Relaxed surfaces of Au4Ti3O8 (R-3m)

Miller indices refer to the conventional cell with roughly a = 6.0 Å, c = 18.3 Å. A slab's termination, or an adsorbate's site, needn't be the most stable one. Unless it was free, the lattice is the bulk crystal's, which may come from another functional.

A (10-11) slab (12 Au, 24 O and 9 Ti atoms), relaxed in r2SCAN with the first 15 atoms held:
45
Lattice="6.0517 0 0 -3.0259 6.3631 0 0 0 28.5018" pbc="T T F"
O 3.026 3.401 12.39
O 0 3.455 12.548
Au 0 1.439 12.95
Au 3.026 1.439 12.95
Ti -1.513 4.62 12.95
Ti 1.513 4.62 12.95
O 3.026 5.786 13.352
O 0 5.84 13.51
O -1.368 4.106 14.827
O 1.368 4.106 14.827
Au 1.513 2.158 15.469
Au 4.539 2.158 15.469
Ti 0 5.34 15.469
O 1.657 0.211 16.112
O 4.394 0.211 16.112
O 3.026 2.127 7.288
O 0 1.968 7.412
Au 3.026 0.057 7.673
O 0 4.36 7.848
Au 0 0.001 7.872
Ti 1.474 3.055 8.024
Ti 4.578 3.055 8.024
O 3.026 4.398 8.398
O 1.631 2.674 9.755
O 4.421 2.674 9.755
Au 1.53 0.731 10.418
Au 4.522 0.731 10.418
Ti 3.026 4.082 10.433
O -1.633 5.142 11.008
O 1.633 5.142 11.008
O 0 4.816 17.405
O 3.026 4.874 17.57
Au 0 2.86 17.951
Au 3.026 2.854 17.952
Ti -1.515 6.014 18.078
Ti 1.515 6.014 18.078
O 3.026 0.851 18.375
O 0 0.91 18.523
O -1.64 5.525 19.862
O 1.64 5.525 19.862
Ti 0 0.686 20.536
Au -1.526 3.61 20.472
Au 1.526 3.61 20.472
O 1.358 1.702 20.98
O 4.694 1.702 20.98

A (01-12) slab (12 Au, 24 O and 9 Ti atoms), relaxed in r2SCAN with the first 19 atoms held:
45
Lattice="6.0517 0 0 0 7.0459 0 0 0 28.3535" pbc="T T F"
Au 1.513 3.148 11.901
Au 4.539 3.148 11.901
Ti 1.513 6.671 11.901
Ti 4.539 6.671 11.901
O 1.368 4.968 12.845
O 4.683 4.968 12.845
O 3.026 0.152 13.016
O 0 0.076 13.165
Au 0 1.848 14.177
Au 3.026 1.848 14.177
Ti 0 5.371 14.177
O 0 3.62 15.188
O 3.026 3.545 15.338
O 1.368 5.774 15.509
O 4.683 5.774 15.509
Au 1.513 0.549 16.452
Au 4.539 0.549 16.452
Ti 1.513 4.072 16.452
Ti 4.539 4.072 16.452
Au 4.523 5.424 7.759
O 4.537 0.382 8.392
O 1.521 0.293 8.52
O 0.038 2.666 8.839
O 2.991 2.651 8.803
Ti 0.033 1.002 9.333
Ti 2.998 1.002 9.341
Au 0.057 4.418 9.723
Au 2.966 4.382 9.716
O 3.025 6.184 10.708
O 6.051 6.252 10.677
O 1.506 1.315 10.905
O 4.549 1.307 10.895
O 1.506 2.381 17.448
O 4.549 2.389 17.458
O 3.025 4.558 17.645
O 6.051 4.49 17.676
Au 0.057 6.324 18.63
Au 2.966 6.36 18.637
Ti 0.033 2.694 19.021
Ti 2.998 2.694 19.013
O 0.038 1.03 19.515
O 2.991 1.045 19.551
O 1.521 3.403 19.833
O 4.537 3.315 19.962
Au 4.523 5.318 20.594

A (11-20) slab (16 Au, 32 O and 12 Ti atoms), relaxed in r2SCAN with the first 30 atoms held:
60
Lattice="7.0459 0 0 1.8482 9.1023 0 0 0 25.435" pbc="T T F"
O 3.926 1.332 10.376
O 4.968 7.77 10.376
Ti 2.224 2.276 10.52
Au 5.746 2.276 10.52
Au 3.148 6.827 10.52
Ti 6.671 6.827 10.52
O 7.567 3.219 10.665
O 1.327 5.883 10.665
Au 0 0 12.033
O 1.697 1.161 12.033
O 2.675 3.539 12.033
Ti 0.924 4.551 12.033
Au 4.447 4.551 12.033
O 6.219 5.563 12.033
O 7.198 7.941 12.033
O 7.567 3.219 13.402
O 1.327 5.883 13.402
Ti 2.224 2.276 13.546
Au 5.746 2.276 13.546
Au 3.148 6.827 13.546
Ti 6.671 6.827 13.546
O 3.926 1.332 13.691
O 4.968 7.77 13.691
Au 0 0 15.059
Ti 3.523 0 15.059
O 1.772 1.012 15.059
O 2.75 3.39 15.059
Au 4.447 4.551 15.059
O 6.144 5.712 15.059
O 7.122 8.091 15.059
O 0.767 2.379 6.838
O 8.127 6.723 6.838
Au 5.872 1.944 7.207
Au 3.022 7.159 7.207
O 3.93 1.319 7.483
O 4.964 7.784 7.483
Ti 2.343 2.332 7.602
Ti 6.552 6.771 7.602
O 2.683 3.514 8.949
Au 4.447 4.551 8.931
O 6.211 5.589 8.949
O 1.824 1.044 8.98
O 7.071 8.058 8.98
Au 0 0 9.057
Ti 3.523 0 9.067
O 4.005 1.259 16.453
Au 5.758 2.25 16.517
O 7.576 3.146 16.518
O 1.319 5.956 16.518
Au 3.136 6.852 16.517
O 4.889 7.843 16.453
Ti 2.386 2.203 16.79
Ti 6.508 6.899 16.79
Ti 0.924 4.551 17.527
O 1.625 1.105 17.887
O 7.269 7.997 17.887
Au 0 0 17.97
O 2.567 3.756 18.028
Au 4.447 4.551 18.021
O 6.327 5.347 18.028

A (02-21) slab (32 Au, 64 O and 24 Ti atoms), relaxed in r2SCAN with the first 38 atoms held:
120
Lattice="12.1034 0 0 -3.0259 12.3613 0 0 0 25.0767" pbc="T T F"
O 0 7.815 10.606
O 6.052 7.815 10.606
Ti 3.026 2.535 11.448
Ti 9.078 2.535 11.448
Ti -1.513 8.715 11.448
Ti 1.513 8.715 11.448
Ti 4.539 8.715 11.448
Ti 7.565 8.715 11.448
O 3.026 9.616 12.291
O 9.078 9.616 12.291
O 1.657 3.4 12.538
O 4.394 3.4 12.538
O 7.709 3.4 12.538
O 10.446 3.4 12.538
O 0 9.601 12.457
O 6.052 9.601 12.457
Au 1.513 5.44 12.745
Au 4.539 5.44 12.745
Au 7.565 5.44 12.745
Au 10.59 5.44 12.745
Au 0 11.621 12.745
Au 3.026 11.621 12.745
Au 6.052 11.621 12.745
Au 9.078 11.621 12.745
O 3.026 1.279 13.034
O 9.078 1.279 13.034
O -1.368 7.48 12.952
O 1.368 7.48 12.952
O 4.683 7.48 12.952
O 7.42 7.48 12.952
O 0 1.264 13.2
O 6.052 1.264 13.2
Ti 1.513 2.164 14.042
Ti 4.539 2.164 14.042
Ti 7.565 2.164 14.042
Ti 10.59 2.164 14.042
Ti 0 8.345 14.042
Ti 6.052 8.345 14.042
O 3.143 10.541 7.29
O 8.978 10.54 7.301
O 1.481 4.311 7.511
O 10.572 4.312 7.522
Au 6.128 0.103 7.559
Au 12.045 0.094 7.618
Au 2.029 6.171 7.562
Au 10.007 6.164 7.592
O 2.834 7.981 7.635
O 9.273 7.995 7.694
Au 9.141 0.025 7.841
Au 7.277 7.222 7.83
Au 2.836 0.089 7.856
O -0.008 2.056 7.935
O 6.047 2.081 7.88
O 3.163 2.246 7.87
O 8.935 2.224 7.884
Au 4.719 6.951 7.939
Ti 10.628 3.041 8.677
Ti 1.444 3.056 8.684
Ti 3.01 9.469 8.677
Ti 9.091 9.49 8.712
Ti 4.567 2.715 8.914
Ti 7.531 2.699 8.924
O 6.054 4.019 9.301
O -0.01 3.827 9.731
O 3.139 3.778 9.925
O 8.944 3.779 9.922
O 1.589 9.93 9.854
O 4.454 9.902 9.878
O 7.651 9.947 9.912
O -1.605 9.966 9.9
Au 6.077 5.892 9.987
Au -0.011 5.818 10.144
Au 1.526 11.953 10.11
Au 3.059 5.801 10.245
Au 9.012 5.802 10.237
Au 4.513 11.933 10.157
Au -1.511 11.993 10.201
Au 7.532 11.981 10.183
O 1.782 1.618 10.418
O 4.508 1.626 10.383
O 7.581 1.618 10.395
O 10.305 1.612 10.4
O 3.02 7.816 10.59
O 9.076 7.817 10.583
O 3.14 3.034 14.902
O 8.904 3.107 14.927
O 0.037 3.114 15.012
O 6.032 2.984 15.228
O 1.416 9.21 15.189
O 4.666 9.235 15.187
O 7.418 9.271 15.196
O -1.325 9.364 15.207
O 10.478 0.896 15.276
Au -0.06 5.128 15.267
Au 6.009 5.071 15.32
Au 7.52 11.298 15.309
Au 1.511 11.209 15.413
Au 4.547 11.23 15.424
Au -1.494 11.405 15.41
Au 8.999 5.061 15.48
O -0.073 7.128 15.503
O 6.037 7.095 15.478
O 1.553 1.054 15.615
Au 3.073 4.926 15.643
O 4.655 0.862 15.729
O 7.436 0.876 15.735
O 9.074 6.948 16.22
O 3.045 6.863 16.304
Ti 6.042 1.613 16.491
Ti -1.558 8.249 16.654
Ti 1.594 8.158 16.698
Ti 4.48 8.159 16.682
Ti 7.652 8.214 16.676
Ti 0.821 2.486 16.854
O 1.879 3.866 17.28
O 3.029 8.997 17.471
O 9.084 9.03 17.469
O 6.049 8.332 17.644
O 0.012 8.409 17.637
O -0.15 2.082 18.112
